Relaxed structures from a DFT study of these cases:
- HfCl4 adsorbed on a full inhibitor layer of pivalic acid (bound by tBuCOOH → C5H9O2* + ½ H2; 3.8 per nm²) on bare Ru(0001)
- the reaction HfCl4 → HfCl3* + Cl* at a full inhibitor layer of pivalic acid (bound by tBuCOOH → C5H9O2* + ½ H2; 3.8 per nm²) on bare Ru(0001)
- the reaction [C5H9O2]* + HfCl4 → Cl* + [C5H9O2]HfCl3* at a full inhibitor layer of pivalic acid (bound by tBuCOOH → C5H9O2* + ½ H2; 3.8 per nm²) on bare Ru(0001)
- HfCl4 adsorbed on a full inhibitor layer of pivalic acid (bound by tBuCOOH → C5H9O2* + ½ H2; 3.8 per nm²), less one molecule per cell, on bare Ru(0001)
- the reaction HfCl4 → HfCl3* + Cl* at a full inhibitor layer of pivalic acid (bound by tBuCOOH → C5H9O2* + ½ H2; 3.8 per nm²), less one molecule per cell, on bare Ru(0001)
- the reaction HfCl4 → HfCl4* (between the inhibitors) at a full inhibitor layer of pivalic acid (bound by tBuCOOH → C5H9O2* + ½ H2; 3.8 per nm²), less one molecule per cell, on bare Ru(0001)
- the reaction [C5H9O2]* + HfCl4 → Cl* + [C5H9O2]HfCl3* at a full inhibitor layer of pivalic acid (bound by tBuCOOH → C5H9O2* + ½ H2; 3.8 per nm²), less one molecule per cell, on bare Ru(0001)

They can include metastable forms and reference structures, such as a clean host or a free molecule. Learned potentials proposed many of the starting structures, and made any amorphous part.

A slab (C30Cl4H54HfO12Ru100), relaxed in r2SCAN+rVV10 with the first 50 atoms held:
201
Lattice="13.485 0 0 -6.7425 11.6784 0 0 0 30" pbc="T T F"
Ru 0 1.557 6
Ru 2.697 1.557 6
Ru 5.394 1.557 6
Ru 8.091 1.557 6
Ru 10.788 1.557 6
Ru -1.349 3.893 6
Ru 1.348 3.893 6
Ru 4.045 3.893 6
Ru 6.742 3.893 6
Ru 9.439 3.893 6
Ru -2.697 6.229 6
Ru 0 6.229 6
Ru 2.697 6.229 6
Ru 5.394 6.229 6
Ru 8.091 6.229 6
Ru -4.046 8.564 6
Ru -1.349 8.564 6
Ru 1.348 8.564 6
Ru 4.045 8.564 6
Ru 6.742 8.564 6
Ru -5.394 10.9 6
Ru -2.697 10.9 6
Ru 0 10.9 6
Ru 2.697 10.9 6
Ru 5.394 10.9 6
Ru 1.348 0.779 8.126
Ru 4.045 0.779 8.126
Ru 6.742 0.779 8.126
Ru 9.439 0.779 8.126
Ru 12.136 0.779 8.126
Ru 0 3.114 8.126
Ru 2.697 3.114 8.126
Ru 5.394 3.114 8.126
Ru 8.091 3.114 8.126
Ru 10.788 3.114 8.126
Ru -1.349 5.45 8.126
Ru 1.348 5.45 8.126
Ru 4.045 5.45 8.126
Ru 6.742 5.45 8.126
Ru 9.439 5.45 8.126
Ru -2.697 7.786 8.126
Ru 0 7.786 8.126
Ru 2.697 7.786 8.126
Ru 5.394 7.786 8.126
Ru 8.091 7.786 8.126
Ru -4.046 10.121 8.126
Ru -1.349 10.121 8.126
Ru 1.348 10.121 8.126
Ru 4.045 10.121 8.126
Ru 6.742 10.121 8.126
Ru 8.093 1.546 10.249
Ru 2.701 1.56 10.25
Ru 1.346 3.891 10.223
Ru 6.744 3.898 10.248
Ru 8.089 6.238 10.249
Ru 4.043 8.564 10.249
Ru 10.786 1.549 10.257
Ru -0.011 1.563 10.253
Ru 5.405 1.558 10.262
Ru -1.349 3.888 10.257
Ru 4.042 3.899 10.257
Ru 9.446 3.885 10.253
Ru -2.691 6.237 10.251
Ru 0.001 6.231 10.252
Ru 2.694 6.232 10.264
Ru 5.395 6.231 10.251
Ru -4.039 8.567 10.278
Ru -1.35 8.569 10.261
Ru 1.351 8.576 10.266
Ru 6.744 8.57 10.263
Ru -5.395 10.893 10.26
Ru -2.701 10.894 10.264
Ru 0.008 10.903 10.278
Ru 2.697 10.894 10.26
Ru 5.393 10.897 10.257
Ru 1.347 0.768 12.295
Ru 4.044 0.795 12.265
Ru 6.745 0.818 12.333
Ru 9.483 0.782 12.301
Ru 12.109 0.773 12.297
Ru -0.008 3.118 12.319
Ru 2.686 3.116 12.288
Ru 5.404 3.123 12.292
Ru 8.145 3.12 12.275
Ru 10.782 3.095 12.298
Ru -1.371 5.437 12.284
Ru 6.781 5.423 12.275
Ru 9.456 5.383 12.258
Ru 1.334 5.455 12.317
Ru 4.058 5.478 12.321
Ru 0.022 7.737 12.276
Ru -2.695 7.751 12.33
Ru 2.669 7.801 12.287
Ru 5.399 7.774 12.318
Ru 8.113 7.761 12.319
Ru -4.067 10.146 12.341
Ru -1.34 10.115 12.316
Ru 4.051 10.127 12.297
Ru 6.695 10.131 12.286
Ru 1.339 10.122 12.364
Cl 1.371 3.882 14.236
O 5.472 3.04 14.348
O 1.479 0.676 14.355
O 6.592 1.095 14.414
O 4.038 5.741 14.421
O -2.914 7.273 14.381
O 8.334 7.306 14.39
O 5.484 7.45 14.365
O -1.198 9.978 14.381
O -4.335 10.315 14.437
O 1.044 9.987 14.461
H 8.518 4.299 14.919
C 9.448 6.928 14.865
C 5.95 2.04 14.957
C 4.648 6.704 14.963
C -0.097 9.782 14.973
C -4.967 11.279 14.957
H -2.457 4.701 15.188
H -0.585 7.231 15.213
H 5.93 11.147 15.343
H 1.147 7.526 15.418
H 6.662 9.53 15.438
H 7.351 5.41 15.655
H 2.831 8.559 15.656
H 4.465 9.194 15.697
C 8.312 4.917 15.803
H 3.595 1.32 15.899
C 0.176 7.604 15.907
C 9.437 5.932 16.042
C 6.527 10.477 15.971
H -2.016 11.638 15.963
C -2.711 5.197 16.132
C 3.762 8.555 16.224
H -2.296 8.757 16.216
C -0.152 9.054 16.32
C -5.602 11.108 16.329
C 4.449 0.901 16.438
H 0.296 1.43 16.394
C 5.606 1.91 16.429
H 4.234 3.571 16.436
H -1.899 5.875 16.391
H 2.45 6.026 16.371
C 4.317 7.133 16.389
H 7.235 0.515 16.734
H 8.245 4.255 16.671
H 6.355 7.779 16.735
H -4.585 9.241 16.673
H 0.178 6.962 16.792
H 5.867 4.004 16.94
H 10.702 4.433 16.911
C -1.542 9.066 16.936
H 1.734 10.008 16.856
H 5.971 10.277 16.89
C 0.904 0.772 17.015
H 11.427 0.911 17.03
C 5.103 3.228 16.996
C 3.273 6.242 17.047
H 9.845 0.136 17.17
H 1.837 1.29 17.232
C 6.804 1.393 17.211
H 9.967 1.902 17.197
C 5.59 7.186 17.233
H 3.566 8.974 17.212
C -4.828 10.149 17.219
H 7.58 2.159 17.272
C 0.853 9.596 17.339
H -1.798 10.057 17.305
H 3.699 5.295 17.369
H 5.987 6.187 17.418
C 9.174 6.656 17.368
H 8.222 7.182 17.354
H 4.145 0.713 17.471
C 10.451 0.977 17.513
H -3.519 7.365 17.601
H -3.9 10.593 17.576
Cl 0.669 4.181 17.765
H -1.55 8.382 17.79
H 2.871 6.744 17.932
H 0.39 10.377 17.942
H 0.392 0.607 17.966
H 4.821 3.093 18.044
H 1.167 8.797 18.015
H -5.435 9.883 18.088
H 6.5 1.137 18.229
H 9.146 5.912 18.169
H 5.365 7.642 18.201
H 5.476 11.151 19.014
C 10.582 0.908 19.05
H 3.861 10.446 19.172
O 10.985 3.287 19.328
H 8.566 0.241 19.378
H 8.737 2.003 19.441
C 11.432 2.082 19.434
C 4.498 11.278 19.477
C 9.207 1.059 19.712
Hf -0.577 4.123 19.697
O -0.846 1.97 19.824
Cl -1.55 6.243 19.856
H 4.627 11.233 20.559
H 9.289 1.007 20.799
Cl 0.76 4.102 21.596

A slab (C30H54O12Ru100), relaxed in r2SCAN+rVV10 with the first 50 atoms held:
196
Lattice="13.485 0 0 -6.7425 11.6784 0 0 0 25" pbc="T T F"
Ru 0 1.557 6
Ru 2.697 1.557 6
Ru 5.394 1.557 6
Ru 8.091 1.557 6
Ru 10.788 1.557 6
Ru -1.349 3.893 6
Ru 1.348 3.893 6
Ru 4.045 3.893 6
Ru 6.742 3.893 6
Ru 9.439 3.893 6
Ru -2.697 6.229 6
Ru 0 6.229 6
Ru 2.697 6.229 6
Ru 5.394 6.229 6
Ru 8.091 6.229 6
Ru -4.046 8.564 6
Ru -1.349 8.564 6
Ru 1.348 8.564 6
Ru 4.045 8.564 6
Ru 6.742 8.564 6
Ru -5.394 10.9 6
Ru -2.697 10.9 6
Ru 0 10.9 6
Ru 2.697 10.9 6
Ru 5.394 10.9 6
Ru 1.348 0.779 8.126
Ru 4.045 0.779 8.126
Ru 6.742 0.779 8.126
Ru 9.439 0.779 8.126
Ru 12.136 0.779 8.126
Ru 0 3.114 8.126
Ru 2.697 3.114 8.126
Ru 5.394 3.114 8.126
Ru 8.091 3.114 8.126
Ru 10.788 3.114 8.126
Ru -1.349 5.45 8.126
Ru 1.348 5.45 8.126
Ru 4.045 5.45 8.126
Ru 6.742 5.45 8.126
Ru 9.439 5.45 8.126
Ru -2.697 7.786 8.126
Ru 0 7.786 8.126
Ru 2.697 7.786 8.126
Ru 5.394 7.786 8.126
Ru 8.091 7.786 8.126
Ru -4.046 10.121 8.126
Ru -1.349 10.121 8.126
Ru 1.348 10.121 8.126
Ru 4.045 10.121 8.126
Ru 6.742 10.121 8.126
Ru -0.008 1.563 10.244
Ru 1.348 3.889 10.242
Ru 6.743 3.897 10.247
Ru 8.087 6.239 10.247
Ru 4.043 8.565 10.247
Ru 8.094 1.549 10.25
Ru 2.694 1.563 10.25
Ru 5.402 1.559 10.261
Ru 10.789 1.552 10.264
Ru -1.343 3.89 10.258
Ru 4.034 3.899 10.25
Ru 9.448 3.886 10.252
Ru -2.69 6.234 10.25
Ru -0.001 6.224 10.26
Ru 2.695 6.229 10.256
Ru 5.388 6.228 10.252
Ru -4.039 8.57 10.274
Ru -1.349 8.567 10.259
Ru 1.35 8.572 10.27
Ru 6.742 8.571 10.261
Ru -5.396 10.899 10.265
Ru -2.703 10.895 10.262
Ru 0.007 10.902 10.277
Ru 2.7 10.893 10.259
Ru 5.393 10.896 10.257
Ru 1.346 0.795 12.309
Ru 4.036 0.799 12.267
Ru 6.744 0.822 12.326
Ru 9.484 0.782 12.3
Ru 12.117 0.779 12.297
Ru -0.004 3.127 12.298
Ru 2.677 3.122 12.283
Ru 5.399 3.123 12.287
Ru 8.148 3.115 12.276
Ru 10.793 3.092 12.301
Ru -1.331 5.418 12.302
Ru 1.327 5.447 12.297
Ru 6.773 5.428 12.274
Ru 9.442 5.396 12.256
Ru 4.021 5.46 12.329
Ru 0.023 7.731 12.283
Ru -2.695 7.759 12.328
Ru 2.668 7.789 12.289
Ru 5.395 7.764 12.318
Ru 8.116 7.757 12.31
Ru -4.073 10.15 12.345
Ru -1.335 10.12 12.32
Ru 4.053 10.126 12.301
Ru 6.698 10.126 12.29
Ru 1.342 10.121 12.357
O 5.51 3.057 14.335
O 8.355 7.151 14.322
O 5.509 7.366 14.348
O 1.475 0.685 14.356
O 6.623 1.112 14.391
O 4.003 5.712 14.42
O -2.907 7.373 14.382
O -1.163 10.023 14.376
O 1.077 10 14.438
O -4.365 10.314 14.429
C 9.496 6.866 14.817
C 5.978 2.05 14.946
H 8.491 4.256 14.869
H -2.492 4.564 14.866
C 4.653 6.652 14.961
C -0.061 9.826 14.971
C -4.987 11.282 14.962
H -0.67 7.345 15.201
H 5.914 11.174 15.344
H 6.635 9.546 15.433
H 1.078 7.517 15.451
H 4.501 9.138 15.642
H 2.858 8.516 15.667
H 4.478 0.114 15.793
H 3.528 1.619 15.81
C 8.41 4.833 15.802
C -2.592 5.057 15.845
H 7.443 5.336 15.805
C 9.57 5.822 15.938
C 0.1 7.657 15.912
H -1.736 5.713 15.983
C 6.505 10.494 15.966
C 3.807 8.519 16.204
C 4.313 1.056 16.321
H -2.289 8.957 16.287
C -0.124 9.128 16.33
C -5.617 11.114 16.333
H 0.293 1.446 16.42
C 5.6 1.896 16.401
H 4.549 3.776 16.436
H 2.432 6.054 16.425
C 4.348 7.091 16.387
H 8.462 4.13 16.637
H 10.918 4.297 16.628
H 6.982 0.256 16.663
H 6.419 7.683 16.705
H -4.675 9.197 16.688
H 11.285 0.972 16.803
H 0.036 7.013 16.792
H 1.8 10.038 16.822
H 9.802 1.928 16.898
H 5.945 10.303 16.883
C 0.894 0.772 17.032
C 5.275 3.237 17.041
C -1.498 9.259 16.97
H 9.738 0.165 17.093
H 6.17 3.851 17.144
C 3.29 6.232 17.071
C 6.689 1.172 17.169
C 5.633 7.129 17.217
H 3.647 8.968 17.184
C -4.859 10.133 17.215
H 3.972 0.837 17.335
C 10.323 1.065 17.314
H 1.828 1.278 17.268
H 7.575 1.798 17.264
C 9.477 6.506 17.311
C 0.951 9.584 17.323
H -1.677 10.287 17.281
H 3.687 5.267 17.378
H 5.994 6.121 17.427
H 8.511 6.994 17.446
H -3.22 7.247 17.436
H -3.901 10.539 17.536
H -1.53 8.633 17.865
H 1.309 8.731 17.901
H 0.365 0.62 17.972
H 4.858 3.074 18.037
H 2.945 6.745 17.971
H 0.542 10.308 18.027
H 9.606 5.74 18.078
H -5.451 9.921 18.108
H 6.339 0.931 18.175
H 5.429 7.617 18.174
O 10.753 3.6 18.72
C 10.524 1.213 18.821
H 5.446 11.497 18.87
C 11.402 2.57 18.974
H 8.697 2.311 19.206
O -0.9 2.377 19.278
H 3.869 10.796 19.282
C 11.249 0.004 19.388
H 8.567 0.547 19.433
C 9.213 1.423 19.564
H 11.475 0.139 20.446
H 9.393 1.546 20.634

A slab (C25Cl4H45HfO10Ru100), relaxed in r2SCAN+rVV10 with the first 50 atoms held:
185
Lattice="13.485 0 0 -6.7425 11.6784 0 0 0 30" pbc="T T F"
Ru 0 1.557 6
Ru 2.697 1.557 6
Ru 5.394 1.557 6
Ru 8.091 1.557 6
Ru 10.788 1.557 6
Ru -1.349 3.893 6
Ru 1.348 3.893 6
Ru 4.045 3.893 6
Ru 6.742 3.893 6
Ru 9.439 3.893 6
Ru -2.697 6.229 6
Ru 0 6.229 6
Ru 2.697 6.229 6
Ru 5.394 6.229 6
Ru 8.091 6.229 6
Ru -4.046 8.564 6
Ru -1.349 8.564 6
Ru 1.348 8.564 6
Ru 4.045 8.564 6
Ru 6.742 8.564 6
Ru -5.394 10.9 6
Ru -2.697 10.9 6
Ru 0 10.9 6
Ru 2.697 10.9 6
Ru 5.394 10.9 6
Ru 1.348 0.779 8.126
Ru 4.045 0.779 8.126
Ru 6.742 0.779 8.126
Ru 9.439 0.779 8.126
Ru 12.136 0.779 8.126
Ru 0 3.114 8.126
Ru 2.697 3.114 8.126
Ru 5.394 3.114 8.126
Ru 8.091 3.114 8.126
Ru 10.788 3.114 8.126
Ru -1.349 5.45 8.126
Ru 1.348 5.45 8.126
Ru 4.045 5.45 8.126
Ru 6.742 5.45 8.126
Ru 9.439 5.45 8.126
Ru -2.697 7.786 8.126
Ru 0 7.786 8.126
Ru 2.697 7.786 8.126
Ru 5.394 7.786 8.126
Ru 8.091 7.786 8.126
Ru -4.046 10.121 8.126
Ru -1.349 10.121 8.126
Ru 1.348 10.121 8.126
Ru 4.045 10.121 8.126
Ru 6.742 10.121 8.126
Ru 8.091 1.556 10.245
Ru 4.041 3.898 10.246
Ru 6.748 3.905 10.24
Ru 5.391 6.228 10.235
Ru 8.087 6.236 10.248
Ru 6.736 8.566 10.25
Ru 2.701 10.897 10.242
Ru -0.004 1.56 10.259
Ru 2.699 1.556 10.265
Ru 5.393 1.558 10.256
Ru 10.793 1.558 10.256
Ru -1.348 3.896 10.26
Ru 1.35 3.892 10.256
Ru 9.446 3.89 10.254
Ru -2.692 6.238 10.255
Ru -0.003 6.229 10.256
Ru 2.701 6.232 10.257
Ru -4.041 8.57 10.276
Ru -1.355 8.566 10.272
Ru 1.349 8.563 10.255
Ru 4.037 8.562 10.254
Ru -5.391 10.902 10.262
Ru -2.703 10.9 10.284
Ru -0.003 10.895 10.264
Ru 5.398 10.898 10.258
Ru 1.341 0.787 12.33
Ru 4.077 0.836 12.338
Ru 6.777 0.793 12.273
Ru 9.408 0.776 12.262
Ru 12.111 0.766 12.318
Ru 5.427 3.133 12.287
Ru 8.093 3.11 12.269
Ru 10.794 3.104 12.335
Ru 0.032 3.158 12.289
Ru 2.666 3.158 12.285
Ru -1.319 5.441 12.296
Ru 1.355 5.447 12.308
Ru 9.443 5.411 12.265
Ru 4.026 5.465 12.298
Ru 6.737 5.459 12.275
Ru 0.014 7.726 12.287
Ru 2.702 7.757 12.304
Ru 5.365 7.783 12.296
Ru 8.075 7.776 12.306
Ru -4.064 10.148 12.344
Ru -1.319 10.115 12.33
Ru 1.355 10.125 12.333
Ru 4.054 10.081 12.282
Ru 6.697 10.092 12.282
Ru -2.719 7.746 12.364
O 5.47 3.054 14.344
O 1.31 0.552 14.397
O 11.648 0.732 14.387
O 4.22 1.193 14.436
O 10.846 2.82 14.418
O 8.162 7.579 14.364
O -1.081 9.999 14.402
O 1.164 9.984 14.415
O -4.271 10.312 14.424
O -3.091 7.393 14.464
C 11.021 1.68 14.944
C 9.235 7.23 14.945
C 4.757 2.209 14.962
H 9.533 4.614 14.967
H 7.792 5.017 15.025
C 0.034 9.778 14.956
C -4.999 11.188 14.973
H 8.54 0.623 15.326
H -0.679 7.275 15.31
H 1.093 7.384 15.424
H 5.981 10.568 15.395
H 8.517 2.388 15.454
H 6.985 9.103 15.509
C 8.724 4.989 15.601
H 3.127 4.152 15.806
H 2.328 2.577 15.908
C 0.154 7.587 15.947
C 8.814 1.471 15.963
C 6.684 10.016 16.022
C 9.044 6.37 16.196
H 3.69 10.949 16.166
C 10.323 1.436 16.28
Cl 4.121 7.165 16.339
C 0.032 9.081 16.309
C 4.458 2.539 16.417
C 3.076 3.22 16.376
H 8.586 4.282 16.42
H 6.947 6.872 16.412
H -2.117 9.064 16.42
C -5.567 10.883 16.359
H 0.103 1.091 16.477
H 5.495 4.455 16.454
H -2.326 5.955 16.471
H 2.162 9.324 16.647
H 3.835 0.501 16.736
H -4.249 9.2 16.693
H 10.599 3.524 16.831
C 10.647 0.076 16.871
H 8.251 1.387 16.898
H 6.496 3.083 16.935
H 0.128 6.986 16.859
H 6.172 9.74 16.949
C 5.49 3.505 16.989
C 7.833 6.767 17.037
C -1.271 9.335 17.046
C 0.755 0.473 17.094
C -3.185 6.29 17.053
H 11.69 0.008 17.166
C 4.433 1.258 17.237
C 1.219 9.512 17.16
C -4.612 10.075 17.227
H 5.447 0.866 17.349
C 10.718 2.537 17.267
H -1.369 10.386 17.314
H 1.623 1.067 17.379
H 2.751 3.455 17.394
H 1.173 10.577 17.398
H -2.947 7.259 17.49
H -3.752 10.659 17.545
H 11.762 2.423 17.568
H 7.987 7.692 17.588
H 7.647 5.972 17.761
H 3.293 11.605 17.762
H 10.134 5.585 17.87
H 0.226 0.2 18.011
H 5.257 3.693 18.039
H -1.294 8.744 17.966
H 1.194 8.963 18.105
H -5.14 9.748 18.126
H 4.027 1.443 18.234
H 10.099 2.468 18.165
Hf 3.835 7.222 18.625
Cl 1.824 6.264 19.231
Cl 4.047 9.361 19.454
Cl 5.472 6.011 19.695

A slab (C25H45O10Ru100), relaxed in r2SCAN+rVV10 with the first 50 atoms held:
180
Lattice="13.485 0 0 -6.7425 11.6784 0 0 0 25" pbc="T T F"
Ru 0 1.557 6
Ru 2.697 1.557 6
Ru 5.394 1.557 6
Ru 8.091 1.557 6
Ru 10.788 1.557 6
Ru -1.349 3.893 6
Ru 1.348 3.893 6
Ru 4.045 3.893 6
Ru 6.742 3.893 6
Ru 9.439 3.893 6
Ru -2.697 6.229 6
Ru 0 6.229 6
Ru 2.697 6.229 6
Ru 5.394 6.229 6
Ru 8.091 6.229 6
Ru -4.046 8.564 6
Ru -1.349 8.564 6
Ru 1.348 8.564 6
Ru 4.045 8.564 6
Ru 6.742 8.564 6
Ru -5.394 10.9 6
Ru -2.697 10.9 6
Ru 0 10.9 6
Ru 2.697 10.9 6
Ru 5.394 10.9 6
Ru 1.348 0.779 8.126
Ru 4.045 0.779 8.126
Ru 6.742 0.779 8.126
Ru 9.439 0.779 8.126
Ru 12.136 0.779 8.126
Ru 0 3.114 8.126
Ru 2.697 3.114 8.126
Ru 5.394 3.114 8.126
Ru 8.091 3.114 8.126
Ru 10.788 3.114 8.126
Ru -1.349 5.45 8.126
Ru 1.348 5.45 8.126
Ru 4.045 5.45 8.126
Ru 6.742 5.45 8.126
Ru 9.439 5.45 8.126
Ru -2.697 7.786 8.126
Ru 0 7.786 8.126
Ru 2.697 7.786 8.126
Ru 5.394 7.786 8.126
Ru 8.091 7.786 8.126
Ru -4.046 10.121 8.126
Ru -1.349 10.121 8.126
Ru 1.348 10.121 8.126
Ru 4.045 10.121 8.126
Ru 6.742 10.121 8.126
Ru 4.033 3.901 10.246
Ru 6.741 3.898 10.24
Ru 5.39 6.229 10.232
Ru 8.089 6.233 10.247
Ru 6.736 8.567 10.249
Ru 2.699 10.901 10.245
Ru -0.005 1.559 10.258
Ru 2.697 1.56 10.255
Ru 5.398 1.561 10.261
Ru 8.087 1.55 10.253
Ru 10.79 1.556 10.263
Ru -1.347 3.894 10.261
Ru 1.352 3.889 10.255
Ru 9.446 3.89 10.261
Ru -2.694 6.234 10.255
Ru -0.002 6.226 10.256
Ru 2.699 6.232 10.255
Ru -4.04 8.567 10.272
Ru -1.357 8.565 10.272
Ru 1.347 8.567 10.256
Ru 4.038 8.561 10.253
Ru -5.391 10.901 10.256
Ru -2.693 10.894 10.266
Ru -0.001 10.901 10.282
Ru 5.399 10.896 10.258
Ru 1.349 0.786 12.328
Ru 4.042 0.81 12.273
Ru 9.418 0.773 12.27
Ru 12.114 0.761 12.317
Ru 2.698 3.132 12.295
Ru 8.101 3.132 12.269
Ru 10.805 3.102 12.341
Ru 0.041 3.156 12.289
Ru 5.414 3.156 12.294
Ru -1.32 5.436 12.294
Ru 1.36 5.44 12.306
Ru 9.445 5.41 12.268
Ru 4.024 5.471 12.294
Ru 6.741 5.464 12.269
Ru 0.012 7.722 12.282
Ru 2.705 7.764 12.301
Ru 5.365 7.786 12.295
Ru 8.079 7.776 12.302
Ru -1.319 10.092 12.345
Ru 1.358 10.126 12.329
Ru 4.058 10.083 12.282
Ru 6.702 10.092 12.281
Ru -4.051 10.151 12.329
Ru 6.712 0.813 12.356
Ru -2.719 7.745 12.363
O 5.82 3.213 14.33
O 1.367 0.565 14.399
O 11.757 0.744 14.4
O 10.922 2.821 14.425
O 8.173 7.61 14.359
O -1.026 9.781 14.417
O 1.204 10.028 14.399
O -4.181 10.345 14.412
O 6.256 1.02 14.457
O -3.082 7.402 14.467
C 9.242 7.258 14.947
C 0.116 9.671 14.949
C 11.146 1.696 14.966
C 5.865 2.109 14.959
H 9.622 4.663 15.018
H 7.869 5.001 15.022
C -4.91 11.214 14.972
H 1.192 7.267 15.132
H -0.579 7.139 15.251
H 8.736 0.601 15.373
H 8.66 2.363 15.535
H 6.11 10.601 15.514
H 3.268 1.876 15.566
C 8.782 5.016 15.626
H 7.113 9.141 15.594
H 3.76 3.567 15.72
C 0.33 7.425 15.788
C 8.991 1.446 16.021
C 6.836 10.054 16.117
C 3.822 2.584 16.189
C 9.035 6.416 16.208
C 10.497 1.467 16.328
C 0.249 8.893 16.258
H 3.908 10.982 16.274
H 4.891 0.04 16.397
C 5.291 2.159 16.37
H 8.648 4.314 16.449
H 6.91 6.857 16.352
H 2.412 9.067 16.391
C -5.404 10.927 16.384
H 0.275 1.138 16.526
H -2.327 6.113 16.56
H -1.88 8.946 16.58
H 5.968 4.195 16.708
H 0.44 6.769 16.656
H -4.054 9.256 16.659
H 10.72 3.578 16.812
C 10.863 0.13 16.952
C 5.375 0.791 17.022
H 8.443 1.32 16.958
C 7.787 6.812 16.998
C 1.529 9.265 16.998
C 0.956 0.529 17.119
C -3.227 6.386 17.113
H 6.364 9.783 17.066
H 11.91 0.092 17.229
H 6.413 0.483 17.156
H 3.341 2.634 17.168
C 5.998 3.227 17.208
C -0.966 9.061 17.157
C -4.375 10.148 17.193
H 1.84 1.126 17.342
C 10.866 2.608 17.279
H 1.532 10.323 17.267
H 7.039 2.965 17.401
H -3.493 10.754 17.397
H 7.905 7.774 17.494
H 11.913 2.53 17.582
H -3.062 7.355 17.582
H -0.973 10.037 17.64
H 7.612 6.055 17.767
H 10.1 5.652 17.907
H -0.943 8.3 17.94
H 1.597 8.678 17.917
H 3.525 11.669 17.858
H 4.891 0.809 18.002
H 0.478 0.274 18.068
H 10.249 2.553 18.18
H 5.488 3.318 18.17
H -4.811 9.851 18.15
